Relaxed point defects in Ti5NbC4 (C2/m)

Each is one defect in a periodic cell, named by the atoms that it adds and removes. Nearby atoms may have rearranged, and its site needn't be the most stable one. Unless it was free, the lattice is the bulk crystal's, which may come from another functional.

One interstitial Ne atom (C32Nb8NeTi40, net moment 5.2 μB), relaxed in r2SCAN with the lattice free:
81
Lattice="-13.3238 0 0.0229 14.903 -6.2238 -6.015 -29.806 0 12.0301" pbc="T T T"
C 7.811 -6.214 -4.561
Ti 3.225 -4.668 -3.869
C 5.315 -4.668 -3.556
Nb 0.792 -6.219 -2.973
Nb -5.859 -4.668 -2.97
Nb 0.792 -3.117 -2.973
C -3.718 -4.668 -2.382
C 2.935 -3.111 -2.409
Ti 5.023 -6.217 -2.088
Ti -1.63 -4.668 -2.085
Ti 5.023 -3.119 -2.088
C 0.429 -4.668 -1.414
C -6.236 -3.111 -1.405
C 0.421 -1.559 -1.415
Ti 2.512 -4.668 -1.061
Ti 2.501 -1.548 -1.057
Ti -4.154 -6.221 -1.04
Ti -4.154 -3.114 -1.04
Ti -13.32 -6.222 0.045
Ti -6.644 -4.668 0.031
Ti -13.32 -3.114 0.045
Ti -6.627 -1.544 0.04
Ti -13.363 -0.007 0.044
Ti -9.155 -6.214 1.088
Ti -15.822 -4.668 1.109
Ti -9.155 -3.121 1.088
Ti -15.828 -1.552 1.119
Ti -9.198 -0.079 1.184
C -13.745 -4.668 1.477
C -7.081 -3.11 1.46
C -13.751 -1.554 1.478
Ti -18.339 -6.223 2.163
Ti -11.687 -4.668 2.179
Ti -18.339 -3.113 2.163
Ti -11.695 -1.554 2.16
Ti -18.333 -0.007 2.188
C -9.593 -4.668 2.472
C -16.26 -3.109 2.463
C -9.59 -1.562 2.471
C -16.253 0 2.483
Nb -20.76 -4.668 3.048
Nb -14.125 -3.1 3.024
Nb -20.746 -1.557 3.056
C -11.967 -6.207 3.629
C -18.624 -4.668 3.599
C -11.967 -3.129 3.629
C -18.618 -1.554 3.619
C -11.968 -0.001 3.606
Ti -9.851 -3.035 3.822
Ti -16.551 -4.668 3.9
Ti -16.539 -1.553 3.919
C -21.14 -6.218 4.609
C -14.54 -4.668 4.576
C -21.14 -3.118 4.609
C -14.482 -1.553 4.6
C -21.139 -0.001 4.61
Ti -12.574 -4.668 4.955
Ti -19.037 -3.106 4.961
Ti -12.402 -1.564 4.958
Ne -23.42 -4.668 5.535
Ti -21.158 -4.668 6.148
Ti -28.266 -3.105 6.059
Ti -21.53 -1.567 6.055
Ti -30.761 -4.668 7.14
Ti -30.731 -1.56 7.134
Ti -24.101 -3.033 7.199
C -28.661 -4.668 7.49
C -21.995 -3.121 7.47
C -28.654 -1.558 7.493
C -21.984 -0.001 7.475
Ti -33.236 -3.105 8.203
Ti -26.598 -1.558 8.175
C -31.156 -3.112 8.498
C -24.493 -1.55 8.486
C -31.163 -0.002 8.478
Nb -29.028 -0.012 9.039
Nb -35.649 -1.555 9.071
C -33.521 -1.558 9.634
Ti -24.754 -0.077 9.837
Ti -31.442 -1.558 9.934
Ti -33.94 -0.006 10.976
